Relaxed point defects in CuAlTeSe (Cc)

Each is one defect in a periodic cell, named by the atoms that it adds and removes. Nearby atoms may have rearranged, and its site needn't be the most stable one. Unless it was free, the lattice is the bulk crystal's, which may come from another functional.

One interstitial Al atom (Al13Cu12Se12Te12, charge +2, atomic moments summing to 0.6 μB), loosely relaxed in r2SCAN:
49
Lattice="-4.0396 -8.2251 5.7594 4.0396 -8.2251 -5.7594 8.3017 -4.1125 5.7738" pbc="T T T"
Te 4.228 -9.237 -4.408
Cu 2.146 -9.518 -2.885
Al 6.463 -9.046 -2.87
Al 2.198 -5.094 -2.849
Al 4.138 -11.394 -2.73
Te 2.138 -7.319 -1.474
Se 1.947 -11.422 -1.347
Te 6.433 -11.234 -1.345
Al 0.162 -3.235 -0.195
Cu 4.114 -11.229 -0.127
Al 4.297 -7.29 0.003
Al -0.033 -11.379 0.146
Al 8.66 -11.427 0.179
Se 0.053 -5.199 1.32
Te 4.24 -13.318 1.408
Se 4.21 -9.267 1.385
Te 4.173 -5.093 1.426
Se 0.103 -13.37 1.486
Se 8.411 -13.414 1.491
Te 0.052 -9.182 1.49
Te 8.327 -9.207 1.478
Cu 6.151 -9.379 2.832
Al 6.383 -5.048 2.843
Cu 6.201 -17.572 2.893
Cu 2.119 -13.427 2.85
Al 6.416 -13.259 2.889
Al 2.292 -9.127 2.868
Al -1.972 -5.151 2.861
Cu 2.001 -5.076 2.859
Se 2.203 -15.366 4.317
Te 6.23 -15.445 4.318
Se -1.863 -11.349 4.303
Te 2.175 -11.311 4.292
Se 6.3 -11.303 4.298
Te -1.93 -7.279 4.341
Te 6.241 -7.237 4.265
Se 2.208 -7.123 4.256
Cu 8.288 -11.343 5.633
Cu 8.283 -19.286 5.703
Al 4.353 -11.431 5.736
Al 0.305 -7.267 5.735
Cu 4.137 -7.067 5.725
Cu 4.135 -15.313 5.767
Cu 0.086 -11.193 5.75
Te 4.224 -9.227 7.148
Se 4.295 -13.363 7.193
Se 0.245 -9.229 7.162
Cu 6.216 -13.509 8.661
Se 2.326 -11.323 10.058

Se in place of one Cu atom (Al12Cu11Se13Te12, charge +1), loosely relaxed in r2SCAN:
48
Lattice="-4.0396 -8.2251 5.7594 4.0396 -8.2251 -5.7594 8.3017 -4.1125 5.7738" pbc="T T T"
Te 4.164 -9.274 -4.375
Al 6.27 -9.23 -2.874
Al 2.208 -5.091 -2.792
Te 2.123 -7.309 -1.46
Te 6.211 -11.389 -1.413
Se 2.169 -11.293 -1.43
Se 6.266 -7.307 -1.386
Al 0.194 -11.423 -0.051
Al 8.411 -11.47 -0.008
Cu 4.102 -11.221 0.02
Al 4.29 -7.368 0.007
Al 0.169 -3.226 0.041
Se 8.366 -13.406 1.429
Te 8.409 -9.276 1.431
Te 0.073 -9.176 1.438
Se 0.116 -5.187 1.444
Te 4.166 -5.189 1.418
Te 4.232 -13.344 1.467
Se 4.235 -9.288 1.472
Se 0.365 -13.022 1.797
Cu 6.125 -17.527 2.788
Cu 10.354 -13.519 2.824
Cu 6.247 -9.375 2.85
Al 6.374 -5.155 2.814
Al -1.832 -4.971 2.846
Al 6.444 -13.272 2.89
Al 2.275 -9.174 2.892
Cu 2.069 -5.266 2.887
Cu 2.334 -13.496 3.14
Te 6.295 -15.463 4.309
Se 6.347 -11.321 4.311
Te 6.298 -7.276 4.321
Te -1.906 -7.248 4.271
Se 2.17 -7.222 4.329
Se -1.917 -11.354 4.351
Te 2.216 -11.3 4.427
Se 8.282 -18.489 5.519
Cu 8.304 -11.204 5.737
Cu 4.155 -7.13 5.732
Cu 4.205 -15.365 5.771
Al 4.439 -11.417 5.792
Cu 0.037 -11.26 5.78
Al 0.297 -7.318 5.847
Se 4.316 -13.397 7.188
Se 0.127 -9.285 7.183
Te 4.278 -9.234 7.219
Cu 6.259 -13.549 8.645
Se 2.087 -11.357 9.843

Se in place of one Al atom (Al11Cu12Se13Te12, charge +1), loosely relaxed in r2SCAN:
48
Lattice="-4.0396 -8.2251 5.7594 4.0396 -8.2251 -5.7594 8.3017 -4.1125 5.7738" pbc="T T T"
Te 4.135 -9.172 -4.288
Al 6.346 -9.143 -2.877
Se 2.25 -5.038 -2.835
Se 2.179 -11.301 -1.462
Te 6.24 -11.335 -1.452
Te 2.032 -7.333 -1.348
Al 8.431 -11.473 -0.02
Al 0.24 -11.435 -0.032
Cu 4.125 -11.203 -0.019
Al 4.326 -7.277 0.023
Al 0.141 -3.138 0.06
Se 0.35 -13.462 1.269
Se 8.353 -13.385 1.45
Te 4.247 -13.32 1.44
Te 8.205 -9.259 1.386
Se 4.227 -9.247 1.43
Se 0.12 -5.129 1.433
Te 4.203 -5.089 1.43
Te 0.104 -9.275 1.454
Cu 6.221 -17.58 2.908
Cu 2.131 -13.461 2.858
Cu 10.308 -13.462 2.893
Al 6.415 -13.284 2.907
Cu 6.175 -9.374 2.887
Al 2.296 -9.157 2.902
Cu 2.08 -5.254 2.868
Al 6.397 -5.056 2.879
Al -1.825 -5.027 2.86
Se 2.216 -15.419 4.325
Te 2.178 -11.342 4.331
Se 6.312 -11.327 4.337
Te -1.875 -7.203 4.298
Se 2.228 -7.196 4.315
Te 6.298 -7.229 4.328
Te 6.315 -15.463 4.359
Se -1.927 -11.077 4.489
Cu 8.325 -19.477 5.68
Cu 4.167 -15.331 5.781
Al 4.366 -11.412 5.775
Cu 8.232 -11.249 5.826
Cu 0.061 -11.131 5.791
Al 0.297 -7.281 5.767
Cu 4.177 -7.109 5.758
Se 4.309 -13.361 7.21
Se 0.229 -9.204 7.232
Te 4.283 -9.23 7.209
Cu 6.259 -13.433 8.661
Se 2.293 -11.333 10.071

Te in place of one Cu atom (Al12Cu11Se12Te13, charge +3), loosely relaxed in r2SCAN:
48
Lattice="-4.0396 -8.2251 5.7594 4.0396 -8.2251 -5.7594 8.3017 -4.1125 5.7738" pbc="T T T"
Te 4.167 -9.424 -4.199
Al 6.446 -9.142 -2.793
Al 2.21 -5.021 -2.821
Te 2.122 -7.249 -1.488
Te 6.171 -11.359 -1.446
Se 2.155 -11.31 -1.406
Al 0.169 -3.28 -0.095
Al 8.323 -11.456 0.035
Al 0.192 -11.247 -0.003
Cu 4.096 -11.202 0.03
Al 4.285 -7.35 -0.017
Se 8.353 -13.411 1.431
Se 4.251 -9.264 1.449
Te 8.385 -9.252 1.429
Te 4.142 -5.166 1.378
Te 4.23 -13.325 1.46
Te 0.111 -9.09 1.461
Se 0.127 -5.123 1.465
Se 0.308 -12.986 1.718
Al 6.366 -5.225 2.715
Cu 6.238 -9.409 2.85
Al -1.86 -4.954 2.831
Cu 6.209 -17.545 2.862
Cu 10.286 -13.513 2.884
Al 6.428 -13.294 2.899
Al 2.324 -9.149 2.899
Cu 2.084 -5.258 2.884
Cu 2.263 -13.43 3.054
Se 6.015 -3.198 4.031
Te -1.827 -7.297 4.222
Se -1.886 -11.297 4.345
Se 6.358 -11.337 4.31
Te 6.277 -7.284 4.297
Se 2.204 -7.186 4.32
Te 6.322 -15.477 4.351
Se 2.232 -15.436 4.357
Te 2.216 -11.281 4.407
Cu 8.305 -11.125 5.719
Cu 4.16 -7.12 5.743
Te 8.102 -19.233 5.798
Cu 4.199 -15.356 5.758
Al 4.437 -11.421 5.766
Cu 0.07 -11.225 5.774
Al 0.36 -7.29 5.855
Se 4.335 -13.398 7.166
Se 0.205 -9.266 7.195
Te 4.283 -9.237 7.201
Cu 6.27 -13.536 8.6

Te in place of one Cu atom (Al12Cu11Se12Te13, charge +1), loosely relaxed in r2SCAN:
48
Lattice="-4.0396 -8.2251 5.7594 4.0396 -8.2251 -5.7594 8.3017 -4.1125 5.7738" pbc="T T T"
Te 4.157 -9.323 -4.343
Al 6.28 -9.243 -2.874
Al 2.231 -5.063 -2.77
Te 2.114 -7.306 -1.483
Te 6.187 -11.396 -1.412
Se 2.156 -11.285 -1.426
Se 6.264 -7.331 -1.381
Al 8.388 -11.48 -0.026
Al 0.18 -11.429 -0.039
Cu 4.083 -11.217 0.018
Al 4.273 -7.395 -0.012
Al 0.172 -3.246 0.047
Se 8.366 -13.407 1.41
Te 8.444 -9.278 1.414
Te 0.087 -9.169 1.424
Te 4.16 -5.218 1.392
Te 4.228 -13.34 1.46
Se 4.242 -9.296 1.475
Se 0.121 -5.196 1.454
Se 0.387 -12.922 1.927
Cu 6.131 -17.461 2.778
Cu 10.327 -13.523 2.824
Cu 6.269 -9.375 2.836
Al 6.377 -5.196 2.768
Al 6.442 -13.243 2.865
Al 2.28 -9.179 2.893
Cu 2.08 -5.271 2.889
Al -1.819 -4.971 2.863
Cu 2.393 -13.509 3.191
Se 6.034 -3.153 3.984
Te 6.284 -15.409 4.296
Se 6.362 -11.31 4.306
Te -1.889 -7.265 4.262
Te 6.31 -7.284 4.313
Se 2.181 -7.225 4.332
Se -1.925 -11.336 4.373
Te 2.242 -11.294 4.452
Te 8.121 -18.497 5.564
Cu 8.314 -11.199 5.736
Cu 4.167 -7.14 5.725
Cu 4.2 -15.363 5.763
Al 4.464 -11.407 5.802
Cu 0.046 -11.267 5.781
Al 0.3 -7.316 5.84
Se 4.338 -13.401 7.182
Se 0.127 -9.282 7.175
Te 4.296 -9.228 7.234
Cu 6.286 -13.559 8.635

Cu in place of one Se atom (Al12Cu13Se11Te12, charge -1), relaxed in r2SCAN:
48
Lattice="-4.0396 -8.2251 5.7594 4.0396 -8.2251 -5.7594 8.3017 -4.1125 5.7738" pbc="T T T"
Te 4.191 -9.062 -4.434
Al 6.267 -9.158 -2.859
Al 2.777 -5.125 -2.628
Se 2.226 -11.208 -1.644
Te 6.218 -11.325 -1.381
Te 2.092 -7.32 -1.313
Se 6.244 -7.293 -1.284
Al 0.241 -11.729 -0.324
Cu 4.034 -11.241 0.007
Al 8.434 -11.321 0.052
Al 4.269 -7.421 0.101
Cu -0.043 -7.245 0.086
Al 0.232 -3.128 0.05
Cu 0.248 -13.433 1.308
Se 8.266 -13.321 1.407
Te 0.117 -9.508 1.358
Se 0.186 -5.161 1.392
Te 3.954 -13.349 1.498
Te 4.202 -5.174 1.488
Se 4.274 -9.333 1.56
Te 8.654 -9.244 1.589
Cu 10.341 -13.337 2.728
Al 6.26 -13.209 2.804
Cu -1.972 -9.445 2.841
Al -1.727 -5.013 2.838
Cu 6.29 -17.555 2.94
Cu 6.385 -9.34 2.872
Al 2.231 -9.229 2.887
Cu 2.083 -5.247 2.943
Al 6.413 -5.079 2.881
Cu 1.342 -13.547 3.361
Te 6.235 -15.353 4.248
Te -1.888 -7.243 4.2
Se 6.337 -11.319 4.334
Se 2.156 -7.25 4.336
Se -1.868 -11.312 4.394
Te 2.172 -11.342 4.433
Te 6.335 -7.232 4.359
Cu 8.279 -18.297 4.89
Cu 4.154 -7.071 5.73
Al 4.406 -11.42 5.787
Al 0.203 -7.284 5.8
Cu 4.226 -15.416 5.854
Cu 0.036 -11.189 5.876
Se 4.328 -13.377 7.217
Te 4.342 -9.211 7.2
Se 0.194 -9.218 7.277
Se 2.255 -11.349 10.052

Cu in place of one Se atom (Al12Cu13Se11Te12, charge -3), loosely relaxed in r2SCAN:
48
Lattice="-4.0396 -8.2251 5.7594 4.0396 -8.2251 -5.7594 8.3017 -4.1125 5.7738" pbc="T T T"
Te 4.19 -9.028 -4.431
Cu 2.106 -9.199 -3.001
Al 2.585 -4.964 -3.024
Al 6.28 -9.135 -2.893
Se 2.11 -11.223 -1.691
Te 6.156 -11.335 -1.451
Te 2.096 -7.189 -1.417
Se 6.254 -7.287 -1.314
Se 2.046 -3.089 -1.318
Cu 3.939 -11.243 -0.086
Al 8.389 -11.357 -0.038
Al 4.233 -7.381 0.023
Cu -0.002 -7.309 0.041
Al 0.169 -3.113 0.097
Cu 1.038 -14.101 0.676
Se 8.411 -13.328 1.367
Se 0.134 -5.202 1.391
Te 4.184 -5.164 1.449
Te 4.146 -13.282 1.478
Te 0.017 -9.534 1.504
Se 4.141 -9.323 1.474
Te 8.344 -9.296 1.53
Cu 0.414 -12.122 1.842
Al 6.417 -13.176 2.757
Al -1.757 -5.017 2.837
Cu 6.222 -17.517 2.936
Cu 1.89 -13.682 2.902
Cu 6.16 -9.429 2.878
Al 2.163 -9.255 2.902
Cu 2.064 -5.271 2.899
Al 6.339 -5.039 2.932
Cu -2.05 -9.339 3.02
Te 6.209 -15.31 4.246
Se 2.191 -7.256 4.331
Te 6.3 -7.252 4.337
Te 2.164 -11.448 4.359
Se 6.308 -11.345 4.394
Te -1.943 -7.134 4.378
Al 8.422 -16.324 5.321
Cu 4.172 -7.097 5.741
Al 4.346 -11.454 5.821
Cu 0.01 -11.192 5.788
Al 0.241 -7.245 5.795
Cu 4.203 -15.392 5.867
Se 0.188 -9.218 7.221
Te 4.301 -9.226 7.207
Se 4.281 -13.383 7.291
Se 2.249 -11.314 10.064

Cu in place of one Se atom (Al12Cu13Se11Te12, charge -2, atomic moments summing to 0.4 μB), loosely relaxed in r2SCAN:
48
Lattice="-4.0396 -8.2251 5.7594 4.0396 -8.2251 -5.7594 8.3017 -4.1125 5.7738" pbc="T T T"
Te 4.175 -9.024 -4.428
Al 6.266 -9.156 -2.887
Al 2.602 -4.997 -2.834
Se 2.207 -11.19 -1.742
Te 6.184 -11.341 -1.437
Te 2.099 -7.23 -1.373
Se 6.26 -7.294 -1.323
Se 2.035 -3.064 -1.307
Cu 3.986 -11.255 -0.059
Al 8.419 -11.35 -0.033
Al 4.263 -7.394 0.048
Al 0.141 -3.11 0.096
Cu 0.957 -14.027 0.602
Se 8.328 -13.327 1.371
Se 0.137 -5.199 1.384
Te 4.074 -13.338 1.475
Te 0.02 -9.51 1.505
Se 4.189 -9.333 1.495
Te 8.46 -9.282 1.542
Te 4.191 -5.17 1.452
Cu 0.327 -12.112 1.866
Cu 10.345 -13.273 2.722
Al 6.354 -13.242 2.793
Al -1.764 -5.029 2.815
Cu 6.192 -17.585 2.899
Cu 1.796 -13.673 2.933
Cu 6.247 -9.397 2.87
Al 2.194 -9.24 2.901
Cu 2.066 -5.266 2.894
Al 6.355 -5.04 2.922
Cu -2.077 -9.327 3.001
Te 6.254 -15.392 4.25
Se 2.184 -7.251 4.324
Te 6.286 -7.248 4.339
Te 2.147 -11.429 4.357
Se 6.309 -11.361 4.35
Te -1.973 -7.126 4.375
Al 8.586 -16.096 5.32
Al 4.356 -11.459 5.784
Cu 8.265 -11.404 5.808
Cu -0.002 -11.21 5.797
Al 0.233 -7.287 5.769
Cu 4.159 -7.107 5.753
Cu 4.225 -15.401 5.853
Te 4.29 -9.252 7.192
Se 0.168 -9.236 7.217
Se 4.284 -13.382 7.255
Se 2.279 -11.328 10.074

Cu in place of one Te atom (Al12Cu13Se12Te11, charge -1), relaxed in r2SCAN:
48
Lattice="-4.0396 -8.2251 5.7594 4.0396 -8.2251 -5.7594 8.3017 -4.1125 5.7738" pbc="T T T"
Te 4.143 -9.155 -4.239
Al 6.39 -9.171 -2.863
Cu 2.124 -9.434 -2.705
Al 1.816 -5.247 -2.488
Te 6.247 -11.399 -1.455
Se 2.139 -11.383 -1.302
Cu 2.061 -7.313 -1.266
Al 4.141 -7.637 -0.255
Al 8.434 -11.401 0.01
Al 0.246 -3.076 0
Cu -0.026 -15.248 0.058
Cu 4.168 -11.25 0.075
Al 0.158 -11.48 0.173
Te 0.247 -9.107 1.276
Te 4.189 -5.298 1.29
Te 8.296 -9.184 1.353
Se 0.144 -5.067 1.387
Te 4.222 -13.415 1.487
Se 4.35 -9.326 1.542
Se -0.089 -13.394 1.633
Se 8.449 -13.294 1.565
Cu -1.881 -9.252 2.773
Cu 2.149 -5.288 2.828
Al 6.332 -5.08 2.795
Cu 6.205 -17.612 2.891
Cu 1.998 -13.527 2.851
Al 6.431 -13.31 2.91
Al 2.336 -9.191 2.852
Al -1.789 -5.018 2.886
Cu 6.343 -9.399 2.988
Se 2.243 -15.475 4.319
Te 2.167 -11.365 4.31
Se -1.911 -11.221 4.256
Te -1.922 -7.204 4.339
Se 2.251 -7.224 4.327
Te 6.332 -7.202 4.347
Te 6.351 -15.487 4.353
Se 6.314 -11.389 4.365
Cu 8.384 -10.211 4.912
Cu 4.202 -15.256 5.728
Cu 0.015 -11.307 5.747
Al 4.345 -11.396 5.765
Al 0.296 -7.336 5.755
Cu 4.213 -7.028 5.812
Se 4.324 -13.33 7.209
Se 0.219 -9.313 7.169
Te 4.307 -9.205 7.216
Se 2.29 -11.373 10.06

Cu in place of one Te atom (Al12Cu13Se12Te11, charge -3), loosely relaxed in r2SCAN:
48
Lattice="-4.0396 -8.2251 5.7594 4.0396 -8.2251 -5.7594 8.3017 -4.1125 5.7738" pbc="T T T"
Te 3.938 -9.039 -3.989
Al 6.326 -9.011 -2.842
Al 1.553 -5.538 -2.023
Cu 2.552 -7.667 -1.717
Te 6.254 -11.256 -1.479
Se 2.169 -11.408 -1.34
Se 2.025 -3.092 -1.345
Al 4.299 -7.34 -0.287
Al 8.441 -11.368 -0.038
Cu 0.004 -15.234 0.143
Cu 4.19 -11.236 0.097
Al 0.235 -11.539 0.159
Al 0.15 -2.955 0.186
Se 8.303 -13.477 1.065
Te 0.155 -9.124 1.269
Se 4.276 -9.187 1.437
Te 4.234 -5.161 1.366
Se 0.082 -5.023 1.439
Te 8.398 -9.247 1.461
Te 4.454 -13.331 1.569
Se 0.04 -13.349 1.652
Cu 2.175 -13.45 2.777
Cu 6.234 -9.281 2.815
Al 2.28 -9.139 2.783
Cu 2.088 -5.152 2.808
Cu 6.164 -17.519 2.878
Cu -1.89 -9.358 2.881
Al -1.805 -5.043 2.912
Al 6.375 -5 2.861
Al 7.01 -13.159 3.132
Cu 9.507 -13.596 3.249
Se 2.132 -7.189 4.21
Te 2.147 -11.292 4.293
Se 6.195 -11.177 4.322
Te 6.372 -7.171 4.304
Te 6.416 -15.436 4.373
Se 2.45 -15.341 4.372
Te -1.94 -7.235 4.376
Cu 8.558 -11.753 4.536
Cu 4.129 -7.261 5.513
Cu 4.345 -15.303 5.849
Al 4.316 -11.369 5.773
Cu 0.007 -11.206 5.753
Al 0.281 -7.194 5.804
Se 4.342 -13.296 7.242
Se 0.164 -9.207 7.175
Te 4.277 -9.19 7.214
Se 2.33 -11.27 10.062

Cu in place of one Te atom (Al12Cu13Se12Te11, charge -2, atomic moments summing to 0.6 μB), loosely relaxed in r2SCAN:
48
Lattice="-4.0396 -8.2251 5.7594 4.0396 -8.2251 -5.7594 8.3017 -4.1125 5.7738" pbc="T T T"
Te 3.941 -9.106 -4.078
Al 6.286 -9.033 -2.846
Al 2.286 -5.28 -2.581
Cu 2.27 -7.42 -1.614
Te 6.241 -11.251 -1.453
Se 2.17 -11.374 -1.39
Se 2.072 -3.082 -1.342
Al 4.133 -7.262 -0.223
Al 8.453 -11.335 -0.044
Cu -0.021 -15.296 0.101
Al 0.229 -11.438 0.064
Cu 4.153 -11.217 0.082
Al 0.147 -3.061 0.149
Se 8.326 -13.439 1.094
Te 0.11 -9.205 1.439
Se 4.277 -9.184 1.436
Se 0.097 -5.091 1.428
Te 4.208 -5.119 1.416
Se 0.143 -13.33 1.54
Te 8.446 -9.239 1.498
Te 4.429 -13.311 1.562
Cu 6.257 -9.32 2.822
Al 2.331 -9.151 2.836
Cu 2.066 -5.156 2.848
Cu 6.178 -17.5 2.882
Cu 2.206 -13.439 2.851
Cu -2.004 -9.364 2.94
Al -1.793 -5.053 2.9
Al 6.376 -5.007 2.871
Al 6.88 -13.162 3.02
Cu 9.659 -13.47 3.158
Se 2.153 -7.189 4.246
Te 2.157 -11.3 4.336
Te 6.365 -7.191 4.299
Se 2.289 -15.358 4.378
Te 6.361 -15.402 4.362
Se 6.255 -11.205 4.366
Te -1.932 -7.222 4.388
Cu 8.393 -12.282 4.827
Cu 4.152 -7.245 5.559
Cu 4.241 -15.337 5.813
Al 4.34 -11.387 5.786
Cu 0.023 -11.174 5.793
Al 0.287 -7.207 5.813
Se 4.323 -13.331 7.234
Se 0.156 -9.188 7.21
Te 4.287 -9.198 7.224
Se 2.331 -11.259 10.053

Cu in place of one Te atom (Al12Cu13Se12Te11, charge -4, atomic moments summing to 0.4 μB), loosely relaxed in r2SCAN:
48
Lattice="-4.0396 -8.2251 5.7594 4.0396 -8.2251 -5.7594 8.3017 -4.1125 5.7738" pbc="T T T"
Te 3.873 -8.959 -4.001
Al 6.237 -8.976 -2.805
Al 1.827 -5.524 -2.366
Cu 2.809 -7.584 -1.93
Te 6.175 -11.253 -1.49
Se 2.155 -11.399 -1.412
Se 2.072 -3.155 -1.43
Al 4.213 -7.453 -0.166
Al 8.366 -11.337 -0.049
Cu -0.045 -15.194 0.089
Al 0.24 -11.502 0.126
Cu 4.109 -11.275 0.094
Al 0.233 -3.011 0.181
Se 8.212 -13.427 1.082
Te 0.172 -9.111 1.283
Te 8.308 -9.205 1.426
Te 4.204 -5.203 1.421
Se 0.065 -5.122 1.404
Te 4.337 -13.359 1.564
Se -0.023 -13.322 1.617
Se 4.252 -9.279 1.553
Cu 2.092 -13.487 2.783
Cu 2.034 -5.192 2.833
Cu 6.125 -17.48 2.867
Cu -1.885 -9.391 2.863
Cu 6.226 -9.315 2.901
Al 2.241 -9.173 2.855
Al -1.809 -5.068 2.889
Al 6.348 -5.002 2.89
Cu 9.752 -13.505 3.062
Al 7.371 -13.112 3.374
Se 6.306 -19.464 4.3
Te 2.12 -11.336 4.335
Se 2.093 -7.213 4.272
Te 6.375 -7.168 4.345
Te 6.406 -15.379 4.364
Se 2.38 -15.329 4.426
Se 6.296 -11.193 4.413
Te -1.987 -7.259 4.358
Cu 8.889 -11.631 4.55
Cu 4.125 -7.244 5.551
Cu 4.322 -15.255 5.825
Al 4.336 -11.384 5.753
Cu -0.024 -11.251 5.784
Al 0.197 -7.197 5.836
Se 0.085 -9.222 7.201
Te 4.25 -9.206 7.209
Se 4.318 -13.287 7.262

Cu in place of one Al atom (Al11Cu13Se12Te12, charge -2), loosely relaxed in r2SCAN:
48
Lattice="-4.0396 -8.2251 5.7594 4.0396 -8.2251 -5.7594 8.3017 -4.1125 5.7738" pbc="T T T"
Te 4.125 -9.205 -4.32
Al 6.306 -9.128 -2.876
Cu 2.227 -5.03 -2.89
Cu 2.017 -9.304 -2.837
Se 2.15 -11.306 -1.456
Te 6.233 -11.337 -1.459
Te 2.105 -7.17 -1.46
Cu 0.016 -15.279 -0.01
Al 0.233 -11.486 0.042
Al 8.406 -11.332 0.043
Cu 4.113 -11.202 -0.005
Al 4.222 -7.328 -0.043
Cu 0.033 -7.134 0.007
Al 0.276 -3.147 -0.027
Se 0.117 -13.368 1.432
Se 8.364 -13.346 1.437
Se 0.121 -5.123 1.418
Te 4.218 -5.127 1.426
Te 4.237 -13.334 1.458
Te 0.08 -9.264 1.453
Se 4.232 -9.252 1.461
Te 8.373 -9.225 1.482
Cu 2.056 -13.464 2.837
Cu 6.22 -17.571 2.914
Al 6.44 -13.271 2.901
Cu -2.047 -9.394 2.927
Cu 6.237 -9.378 2.851
Al 2.271 -9.177 2.873
Cu 2.086 -5.25 2.862
Al 6.388 -5.056 2.893
Al -1.793 -5.027 2.882
Se 2.191 -15.419 4.324
Se -1.888 -11.327 4.327
Te 2.179 -11.344 4.343
Se 6.337 -11.32 4.343
Te -1.898 -7.215 4.305
Se 2.224 -7.215 4.319
Te 6.333 -7.239 4.333
Te 6.325 -15.439 4.36
Cu 4.152 -15.373 5.776
Al 4.381 -11.426 5.768
Cu 0.016 -11.173 5.769
Al 0.275 -7.288 5.766
Cu 4.201 -7.089 5.759
Se 4.305 -13.368 7.213
Se 0.206 -9.22 7.228
Te 4.303 -9.232 7.212
Se 2.284 -11.33 10.091

Cu in place of one Al atom (Al11Cu13Se12Te12, charge -1, atomic moments summing to 0.8 μB), relaxed in r2SCAN:
48
Lattice="-4.0396 -8.2251 5.7594 4.0396 -8.2251 -5.7594 8.3017 -4.1125 5.7738" pbc="T T T"
Te 4.127 -9.201 -4.32
Al 6.315 -9.138 -2.877
Cu 2.22 -5.011 -2.91
Cu 2.014 -9.293 -2.836
Se 2.154 -11.3 -1.461
Te 6.229 -11.339 -1.458
Te 2.086 -7.15 -1.452
Cu 0.017 -15.272 -0.001
Al 0.221 -11.48 0.014
Al 8.406 -11.345 0.023
Cu 4.11 -11.208 -0.005
Al 4.249 -7.299 -0.032
Cu 0.013 -7.132 0.009
Al 0.254 -3.156 -0.017
Se 0.128 -13.357 1.437
Te 4.227 -13.335 1.45
Se 8.364 -13.34 1.443
Te 0.095 -9.264 1.443
Se 4.226 -9.246 1.438
Se 0.123 -5.13 1.426
Te 4.221 -5.119 1.443
Te 8.36 -9.236 1.48
Cu 2.062 -13.469 2.845
Cu 6.221 -9.374 2.842
Cu 6.214 -17.578 2.915
Al 6.425 -13.271 2.891
Cu -2.021 -9.417 2.924
Al 2.288 -9.171 2.88
Cu 2.086 -5.254 2.871
Al 6.398 -5.056 2.901
Al -1.806 -5.032 2.869
Se 2.202 -15.421 4.323
Te 2.181 -11.348 4.337
Se 6.33 -11.316 4.334
Te -1.904 -7.225 4.308
Se 2.23 -7.213 4.322
Te 6.329 -7.242 4.335
Te 6.311 -15.444 4.353
Se -1.872 -11.344 4.351
Cu 4.15 -15.366 5.78
Al 4.379 -11.424 5.769
Cu 0.031 -11.178 5.784
Al 0.282 -7.292 5.765
Cu 4.201 -7.085 5.767
Se 4.318 -13.375 7.221
Se 0.21 -9.223 7.226
Te 4.293 -9.231 7.21
Se 2.292 -11.327 10.095

Al in place of one Se atom (Al13Cu12Se11Te12, charge +1), relaxed in r2SCAN:
48
Lattice="-4.0396 -8.2251 5.7594 4.0396 -8.2251 -5.7594 8.3017 -4.1125 5.7738" pbc="T T T"
Te 4.121 -9.093 -4.312
Al 6.325 -9.163 -2.87
Al 2.343 -5.106 -2.684
Se 2.248 -11.219 -1.644
Te 6.238 -11.338 -1.437
Te 2.021 -7.288 -1.285
Se 6.244 -7.295 -1.328
Al 0.352 -11.524 -0.211
Al 8.424 -11.344 0.027
Cu 4.085 -11.173 -0.042
Al 0.156 -3.117 -0.006
Al 4.244 -7.33 0.076
Te 4.15 -13.322 1.388
Se 8.288 -13.328 1.406
Te 0.064 -9.384 1.407
Se 0.145 -5.101 1.401
Al 0.373 -13.468 1.508
Se 4.248 -9.285 1.486
Te 8.432 -9.216 1.533
Te 4.193 -5.109 1.455
Cu 10.25 -13.325 2.812
Al 2.248 -9.178 2.846
Al -1.806 -4.988 2.781
Cu 6.189 -17.534 2.867
Al 6.372 -13.25 2.891
Cu 6.238 -9.329 2.894
Cu 2.073 -5.253 2.888
Al 6.39 -5.016 2.882
Cu 2.344 -13.558 3.14
Te -1.848 -7.194 4.208
Te 6.311 -15.435 4.319
Te 2.111 -11.335 4.346
Se 6.297 -11.305 4.327
Se 2.205 -7.228 4.295
Te 6.28 -7.187 4.332
Se -1.939 -11.264 4.367
Cu 8.387 -19.489 5.583
Al 0.277 -7.318 5.738
Cu 4.21 -15.35 5.808
Al 4.352 -11.404 5.757
Cu -0.007 -11.191 5.798
Cu 4.153 -7.077 5.751
Cu 8.173 -11.257 5.874
Se 4.289 -13.343 7.197
Se 0.181 -9.229 7.208
Te 4.268 -9.215 7.179
Cu 6.247 -13.491 8.625
Se 2.295 -11.261 10.078

Al in place of one Se atom (Al13Cu12Se11Te12, charge +3), relaxed in r2SCAN:
48
Lattice="-4.0396 -8.2251 5.7594 4.0396 -8.2251 -5.7594 8.3017 -4.1125 5.7738" pbc="T T T"
Te 4.113 -9.193 -4.269
Al 6.349 -9.184 -2.862
Al 2.183 -5.075 -2.741
Se 2.194 -11.258 -1.524
Te 6.233 -11.35 -1.425
Se 6.239 -7.264 -1.382
Te 2.072 -7.27 -1.34
Al 0.236 -11.352 -0.145
Al 8.416 -11.387 0.022
Cu 4.091 -11.165 -0.041
Al 0.173 -3.175 -0.033
Al 4.285 -7.278 0.08
Al 0.521 -13.677 1.395
Te 4.173 -13.308 1.372
Se 8.309 -13.341 1.443
Te 0.089 -9.269 1.443
Se 4.259 -9.264 1.449
Se 0.14 -5.107 1.436
Te 8.379 -9.197 1.476
Te 4.197 -5.081 1.463
Al -1.845 -4.99 2.795
Cu 6.187 -17.549 2.875
Cu 10.259 -13.397 2.874
Al 6.38 -13.241 2.901
Cu 6.206 -9.319 2.898
Al 2.305 -9.146 2.871
Cu 2.081 -5.254 2.891
Al 6.403 -5.015 2.871
Cu 2.338 -13.531 3.087
Te 6.273 -15.451 4.325
Se -1.889 -11.273 4.336
Te 2.121 -11.326 4.324
Se 6.318 -11.289 4.317
Te -1.887 -7.183 4.277
Se 2.218 -7.205 4.311
Te 6.294 -7.187 4.326
Cu 8.332 -19.646 5.595
Cu 4.169 -15.31 5.783
Al 4.359 -11.387 5.754
Cu 0.023 -11.184 5.798
Cu 8.198 -11.207 5.833
Al 0.296 -7.328 5.753
Cu 4.168 -7.069 5.755
Se 4.304 -13.332 7.188
Se 0.193 -9.24 7.213
Te 4.253 -9.202 7.181
Cu 6.243 -13.482 8.626
Se 2.286 -11.27 10.085
